Relaxed structures from a DFT study of a Ga dangling bond (backed by three N) near the interface of Al2SiO5 on GaN(0001)

They can include metastable forms and reference structures, such as a clean host or a free molecule. Learned potentials proposed many of the starting structures, and made any amorphous part.

A periodic cell (Al60Ga150H7N150O152Si30, charge +1), relaxed in HSE06:
549
Lattice="11.037 11.47 0 -11.92 11.47 0 0.5053 -0.5656 23.5528" pbc="T T T"
N -8.336 12.395 0.041
N 3.143 12.397 0.039
N 0.466 1.663 0.069
N 2.695 3.965 0.101
N -3.406 5.552 0.083
N -1.197 7.848 0.075
N -4.245 8.601 0.056
N 7.235 8.602 0.074
N -10.487 10.137 0.056
N 0.992 10.139 0.053
N -2.102 10.872 0.086
N 9.378 10.87 0.093
N 0.023 13.136 0.071
N 2.251 15.434 0.098
N -3.85 17.023 0.098
N -1.641 19.317 0.082
Ga 3.635 7.538 0.541
Ga -3.465 12.195 0.5
Ga 8.017 12.198 0.496
Ga -6.538 12.963 0.5
Ga 4.942 12.963 0.495
Ga 7.129 15.202 0.543
Ga 3.193 19.003 0.541
Ga -0.795 3.005 0.647
Ga 1.42 5.302 0.638
Ga -1.608 6.009 0.62
Ga -4.788 6.822 0.63
Ga -5.632 9.832 0.566
Ga 5.846 9.836 0.573
Ga -8.663 10.556 0.6
Ga 2.814 10.559 0.599
Ga -4.35 15.202 0.556
Ga -7.413 15.986 0.589
Ga 4.064 15.983 0.583
Ga 0.974 16.769 0.637
Ga -2.049 17.477 0.628
Ga -5.23 18.292 0.644
Ga 0.585 8.334 0.663
Ga -2.545 9.082 0.728
Ga -11.813 11.381 0.728
Ga -0.336 11.381 0.723
Ga -9.679 13.664 0.697
Ga 1.798 13.664 0.696
Ga -1.239 14.475 0.653
Ga 0.142 19.801 0.668
Ga -2.984 20.553 0.742
N -3.883 3.741 2.514
N -7.867 7.562 2.54
N 3.615 7.564 2.541
N -5.635 9.882 2.533
N 5.846 9.882 2.541
N -3.453 12.161 2.484
N 8.028 12.16 2.486
N -6.525 12.917 2.483
N 4.953 12.916 2.48
N -4.324 15.213 2.527
N -0.791 2.982 2.595
N 1.426 5.298 2.589
N -1.656 6.042 2.576
N -4.76 6.811 2.587
N 0.56 8.335 2.596
N -2.535 9.102 2.643
N -8.724 10.619 2.564
N 2.755 10.62 2.562
N -11.827 11.38 2.648
N -0.35 11.381 2.64
N -9.629 13.664 2.621
N 1.847 13.664 2.621
N -1.234 14.453 2.601
N -7.411 15.97 2.562
N 4.065 15.969 2.556
N 0.982 16.768 2.591
N -2.098 17.514 2.589
N -5.199 18.282 2.603
N 0.115 19.804 2.604
N -2.975 20.572 2.66
Ga 0.526 1.706 3.249
Ga -2.571 2.473 3.17
Ga 2.749 4 3.196
Ga -0.338 4.771 3.212
Ga -3.436 5.527 3.179
Ga -6.536 6.289 3.171
Ga 4.941 6.29 3.177
Ga 1.882 7.066 3.235
Ga -1.208 7.819 3.232
Ga -4.326 8.594 3.204
Ga 7.153 8.595 3.216
Ga -7.4 9.34 3.178
Ga 4.076 9.342 3.179
Ga -10.475 10.116 3.242
Ga 1 10.118 3.237
Ga -2.132 10.9 3.225
Ga 9.347 10.901 3.233
Ga -5.208 11.658 3.17
Ga 6.27 11.661 3.168
Ga -8.277 12.396 3.197
Ga 3.201 12.398 3.195
Ga -3.013 13.938 3.177
Ga -6.089 14.699 3.165
Ga 5.39 14.701 3.158
Ga 2.307 15.469 3.195
Ga -0.78 16.238 3.221
Ga -3.877 16.995 3.193
Ga 1.441 18.534 3.239
Ga -1.648 19.288 3.246
Ga 0.083 13.173 3.251
N -2.557 2.47 5.129
N -3.433 5.529 5.139
N -6.535 6.293 5.132
N 4.945 6.293 5.14
N -7.408 9.353 5.144
N 4.069 9.354 5.147
N -5.202 11.655 5.134
N 6.275 11.657 5.135
N -2.999 13.936 5.136
N -6.088 14.703 5.128
N 5.39 14.704 5.12
N 0.538 1.702 5.197
N 2.742 3.993 5.156
N -0.336 4.764 5.159
N 1.867 7.066 5.181
N -1.213 7.833 5.179
N -4.325 8.597 5.158
N 7.157 8.598 5.18
N -10.491 10.121 5.195
N 0.985 10.125 5.185
N -2.118 10.894 5.171
N 9.362 10.893 5.19
N -8.29 12.403 5.159
N 3.188 12.405 5.156
N 0.093 13.17 5.198
N 2.299 15.463 5.155
N -0.781 16.235 5.172
N -3.873 16.998 5.158
N 1.423 18.537 5.19
N -1.657 19.305 5.204
Ga 0.102 -0.081 5.819
Ga 2.313 2.214 5.806
Ga -0.793 2.985 5.78
Ga -3.885 3.744 5.758
Ga 4.508 4.511 5.77
Ga 1.43 5.275 5.79
Ga -1.664 6.041 5.771
Ga -4.773 6.804 5.762
Ga 6.703 6.799 5.769
Ga -7.835 7.571 5.794
Ga 3.639 7.571 5.794
Ga 0.552 8.346 5.822
Ga -2.557 9.103 5.791
Ga 8.922 9.103 5.806
Ga -5.65 9.869 5.786
Ga 5.821 9.874 5.784
Ga -8.72 10.622 5.818
Ga 2.75 10.624 5.814
Ga -0.351 11.384 5.825
Ga -3.441 12.162 5.792
Ga 8.034 12.173 5.782
Ga -6.529 12.927 5.777
Ga 4.945 12.933 5.772
Ga 1.866 13.683 5.806
Ga -1.236 14.448 5.787
Ga -4.325 15.205 5.767
Ga 4.067 15.984 5.766
Ga 0.99 16.742 5.795
Ga -2.104 17.508 5.786
Ga 0.114 19.814 5.835
N -0.785 2.984 7.732
N -3.884 3.742 7.714
N 4.501 4.514 7.726
N 1.433 5.279 7.739
N -1.651 6.044 7.714
N -4.779 6.804 7.714
N 6.698 6.8 7.732
N -7.838 7.568 7.741
N 3.641 7.567 7.742
N -2.554 9.099 7.745
N -5.658 9.873 7.742
N 5.816 9.877 7.749
N -3.429 12.162 7.743
N 8.045 12.176 7.738
N -6.541 12.935 7.727
N 4.936 12.939 7.722
N -1.229 14.452 7.74
N -4.323 15.207 7.724
N 4.057 15.986 7.721
N 0.989 16.747 7.744
N -2.092 17.519 7.746
N 0.096 -0.083 7.791
N 2.307 2.21 7.778
N 0.564 8.363 7.775
N 8.923 9.103 7.804
N -8.733 10.618 7.786
N 2.741 10.622 7.78
N -0.359 11.38 7.79
N 1.859 13.679 7.777
N 0.115 19.83 7.806
Ga -0.33 4.769 8.349
Ga -3.431 5.543 8.299
Ga 7.116 8.58 8.339
Ga -5.207 11.669 8.343
Ga 6.264 11.679 8.336
Ga -3.876 16.999 8.31
Ga 0.527 1.716 8.384
Ga -2.547 2.497 8.364
Ga 2.749 4.011 8.386
Ga -6.535 6.284 8.393
Ga 4.93 6.28 8.399
Ga 1.881 7.063 8.382
Ga -1.21 7.83 8.354
Ga -4.328 8.585 8.355
Ga -7.409 9.33 8.426
Ga 4.051 9.332 8.42
Ga -2.135 10.872 8.418
Ga 9.357 10.919 8.372
Ga -8.28 12.397 8.407
Ga 3.193 12.399 8.402
Ga 0.078 13.169 8.387
Ga -2.988 13.944 8.373
Ga -6.103 14.719 8.361
Ga 5.376 14.727 8.355
Ga 2.31 15.477 8.387
Ga -0.766 16.226 8.359
Ga 1.453 18.524 8.386
Ga -1.641 19.288 8.368
Ga -10.484 10.147 8.47
Ga 0.981 10.143 8.462
N -3.407 5.554 10.225
N -3.852 17.016 10.238
N 0.504 1.707 10.348
N -2.53 2.506 10.325
N -0.313 4.762 10.3
N 1.89 7.059 10.315
N -1.175 7.817 10.29
N -4.341 8.572 10.296
N 7.124 8.573 10.343
N -5.214 11.7 10.267
N 6.266 11.704 10.26
N -2.972 13.964 10.335
N -6.111 14.739 10.31
N 5.371 14.742 10.303
N -0.759 16.235 10.311
N 1.444 18.523 10.316
N 2.736 4.012 10.356
N -6.542 6.26 10.351
N 4.933 6.262 10.361
N -7.413 9.298 10.381
N 4.059 9.301 10.372
N -2.174 10.863 10.398
N 9.317 10.905 10.399
N -8.285 12.39 10.38
N 3.197 12.392 10.372
N 0.06 13.168 10.352
N 2.295 15.478 10.357
N -1.648 19.31 10.409
N -10.504 10.177 10.484
N 0.969 10.177 10.474
Ga 8.89 9.095 10.67
Ga -3.886 3.808 10.848
Ga -1.651 6.047 10.842
Ga 2.289 2.215 10.884
Ga 6.704 6.749 10.896
Ga -4.762 6.782 10.881
Ga 0.574 8.329 10.937
Ga -5.635 9.886 10.896
Ga 5.803 9.914 10.902
Ga -6.519 12.938 10.938
Ga 4.955 12.95 10.933
Ga 1.843 13.677 10.882
Ga -4.328 15.252 10.855
Ga -2.105 17.483 10.874
Ga 0.036 -0.037 11.044
Ga -0.778 3.02 10.972
Ga 4.489 4.505 11.044
Ga 1.427 5.308 10.953
Ga -2.572 9.022 10.992
Ga -0.441 11.412 11.04
Ga -3.485 12.185 10.959
Ga 7.978 12.223 10.951
Ga -1.22 14.474 10.977
Ga 4.054 15.982 11.04
Ga 0.99 16.768 10.96
Ga 0.171 19.806 10.958
Ga -7.838 7.518 11.109
Ga 3.623 7.525 11.109
Ga -8.656 10.598 11.114
Ga 2.796 10.601 11.099
H -2.457 8.658 12.476
O -5.484 10.349 12.607
O 5.946 10.379 12.608
O 2.226 2.093 12.744
O -3.895 3.828 12.695
O -1.683 5.676 12.685
O -4.63 6.403 12.665
O 0.959 8.196 12.741
O 1.794 13.556 12.742
O -4.353 15.29 12.704
O -2.127 17.133 12.712
O -5.041 17.88 12.676
O 0.603 19.648 12.742
O 7.901 12.543 12.817
O -3.579 12.555 12.826
O -6.473 13.286 12.799
O 5.024 13.297 12.793
O -0.386 0.38 12.88
O -0.376 3.164 12.876
O 4.155 4.156 12.914
O 1.183 5.456 12.853
O 3.562 7.072 12.882
O -8.205 10.441 12.885
O 3.274 10.464 12.862
O -0.837 11.849 12.893
O -0.811 14.624 12.879
O 3.715 15.627 12.909
O 0.735 16.922 12.855
O 3.136 18.509 12.878
Al -4.816 13.72 13.42
Al 6.68 13.736 13.41
Al 0.61 1.787 13.516
Al -0.342 4.84 13.483
Al -3.278 5.438 13.496
Al 0.177 13.241 13.515
Al -0.775 16.29 13.497
Al -3.722 16.866 13.514
Al -8.063 13.699 13.605
Al 3.427 13.715 13.59
Al 2.16 6.642 13.79
O 8.182 9.986 13.79
Al 9.066 11.62 13.836
Al 1.719 18.112 13.78
Al -2.418 11.659 13.879
O -3.339 10.096 13.995
Si 6.484 10.051 14.046
Si -5.024 10.077 14.088
Si 0.56 8.817 14.176
Si 0.118 20.267 14.152
Al -5.118 7.043 14.268
Al 6.372 7.02 14.281
O -1.448 20.309 14.266
Si 4.283 4.75 14.445
Si -8.626 10.79 14.383
Si 2.878 10.803 14.367
Si 3.841 16.236 14.438
O -0.977 8.891 14.461
O -10.161 10.181 14.455
O 1.356 10.187 14.461
O -3.345 7.044 14.599
O -5.532 8.646 14.607
O 5.97 8.631 14.575
O -8.494 12.359 14.644
O 3.034 12.371 14.641
O -3.773 18.489 14.614
O 5.575 5.579 14.824
Al -2.636 8.64 14.834
Al 8.856 8.612 14.81
O 5.122 17.072 14.827
O -2.706 4.496 14.866
O -3.148 15.933 14.885
O 2.965 5.505 15.099
O 1.159 7.528 15.061
O -4.809 13.871 15.089
O 6.722 13.863 15.081
O -7.823 14.71 15.133
O 3.673 14.718 15.122
O 2.51 16.969 15.095
O 0.689 18.986 15.056
O 0.758 1.715 15.188
O 6.166 11.138 15.162
O -5.438 11.179 15.16
O 0.356 13.177 15.183
O -0.274 5.253 15.256
O -0.719 16.701 15.268
O 9.26 12.164 15.423
O -2.205 12.24 15.453
O -7.925 10.28 15.832
O 3.604 10.289 15.809
Si -1.699 4.762 16.022
Si -2.141 16.21 16.038
O 8.631 9.332 16.317
Al 0.112 6.762 16.429
O -2.857 9.243 16.401
Al -0.33 18.209 16.433
Al 1.107 0.855 16.579
Al -6.293 11.09 16.649
Al 5.234 11.064 16.62
Al 0.678 12.344 16.596
Si -5.227 13.903 16.589
Si 6.286 13.9 16.575
Al 3.286 13.838 16.716
O -1.364 3.367 16.83
O -6.592 12.983 16.845
O 4.932 12.959 16.805
Al -8.256 13.872 16.755
O -10.68 10.608 16.884
O 0.82 10.621 16.89
O -1.816 14.836 16.878
O 1.773 3.509 16.965
Al 2.782 5.039 16.969
O -1.762 6.115 16.954
Al -2.416 12.81 17.014
Al 9.076 12.781 16.974
O 1.289 14.998 16.985
Al 2.326 16.487 16.968
O -2.207 17.571 16.959
O 6.172 15.342 17.227
O -5.31 15.352 17.236
O -9.196 12.462 17.31
O 2.312 12.469 17.296
O -0.756 19.66 17.308
O 1.476 6.188 17.414
O -0.285 8.183 17.364
Al -8.807 10.639 17.387
Al 2.702 10.645 17.367
O 1.032 17.661 17.42
O -4.126 13.079 17.543
O 7.383 13.081 17.534
Al 0.229 3.246 17.685
O 4.015 3.886 17.747
O 3.902 6.606 17.699
O -4.758 6.762 17.75
O 6.718 6.764 17.741
O 6.569 10.117 17.747
Al -0.222 14.719 17.737
O 3.574 15.326 17.724
O 3.458 18.056 17.698
Si -3.318 9.697 17.822
Si 8.182 9.703 17.772
O -4.929 10.131 17.766
O -0.165 1.389 17.864
O -0.596 12.863 17.891
Si -0.033 20.897 17.943
Si 0.432 9.444 17.955
Al -3.035 6.728 18.227
O -9.447 9.043 18.172
O 2.059 9.059 18.172
O -7.252 10.789 18.204
O 4.26 10.793 18.181
O -2.53 11.185 18.222
O 8.961 11.179 18.196
Al -3.48 18.18 18.22
Al 2.426 7.326 18.448
Si -6.153 6.879 18.527
Si 5.329 6.89 18.53
Al 1.992 18.789 18.453
Al -6.355 15.549 18.607
Al 5.118 15.535 18.594
O 8.506 8.433 18.721
O -3.014 8.439 18.803
O -0.162 4.099 19.141
Al -6.026 10.042 19.213
Al 5.474 10.052 19.205
O -0.206 10.198 19.196
Al 10.329 11.611 19.242
O -0.609 15.575 19.194
O -0.664 21.651 19.188
O -2.634 5.312 19.272
O -6.509 8.289 19.265
O 4.993 8.301 19.269
Al -1.151 11.614 19.254
O -3.09 16.776 19.279
Al -4.381 13.195 19.405
Al 7.108 13.195 19.397
O -2.314 2.55 19.489
O -2.758 14.013 19.48
O 5.382 5.582 19.56
O 5.754 14.269 19.64
O 4.933 17.036 19.553
Si -1.703 4.093 19.666
O -5.724 14.283 19.652
Si -2.163 15.558 19.685
O -4.817 11.543 19.979
O 6.682 11.533 19.963
O 2.077 6.962 20.051
O 1.627 18.43 20.055
O -0.785 0.897 20.891
O -1.233 12.367 20.905
O -6.127 10.007 21.074
O 5.355 10.021 21.072
O 1.42 2.57 21.331
O -1.333 3.822 21.293
O 2.327 4.728 21.326
O -2.085 7.298 21.317
O -10.18 11.093 21.316
O 1.301 11.099 21.32
O 0.972 14.04 21.326
O -1.804 15.288 21.312
O 1.876 16.197 21.325
O -2.533 18.773 21.32
O -5.129 7.484 21.357
O 6.351 7.492 21.369
O -8.557 9.034 21.384
O 2.926 9.043 21.38
O -3.445 9.835 21.354
O 8.036 9.828 21.351
O -4.263 13.444 21.357
O 7.215 13.435 21.351
O -7.312 14.087 21.43
O 4.163 14.095 21.421
Al -2.04 2.148 21.519
Al -5.819 5.865 21.514
Al 5.66 5.874 21.523
O 0.309 6.037 21.49
Si 2.408 6.359 21.502
O 4.046 6.683 21.516
Al -6.875 8.429 21.547
Al 4.607 8.44 21.545
O 0.232 8.651 21.468
Si -4.725 10.786 21.482
Si 6.761 10.788 21.478
Al -2.487 13.61 21.538
Si -5.682 14.404 21.526
Si 5.795 14.399 21.517
O -5.234 15.947 21.515
O 6.249 15.941 21.504
O -0.148 17.504 21.492
Si 1.964 17.827 21.504
O 3.603 18.144 21.512
O -0.215 20.12 21.474
Al 0.471 4.236 21.603
Al 0.016 15.705 21.589
Al -3.552 8.122 21.712
Al 7.925 8.123 21.737
Al 0.831 0.991 21.765
Al 3.051 3.209 21.809
Si -9.963 9.589 21.834
Si 1.519 9.594 21.831
Al 0.387 12.462 21.769
Al 2.604 14.68 21.805
Si -0.6 7.319 21.873
Si -1.048 18.788 21.879
H -2.939 5.003 22.618
H -1.592 10.227 22.622
H 9.892 10.219 22.63
H -7.883 11.831 22.576
H 3.593 11.831 22.573
H -3.383 16.472 22.632
N -4.746 11.122 23.255
N 6.739 11.123 23.254
N -2.011 1.933 23.424
N 2.315 6.526 23.382
N -2.457 13.401 23.438
N -5.607 14.161 23.431
N 5.871 14.158 23.422
N 1.87 17.995 23.382
N 0.213 4.175 23.533
N -6.008 5.713 23.539
N 5.472 5.717 23.547
N -6.851 8.738 23.507
N 4.629 8.744 23.508
N -0.233 15.644 23.531
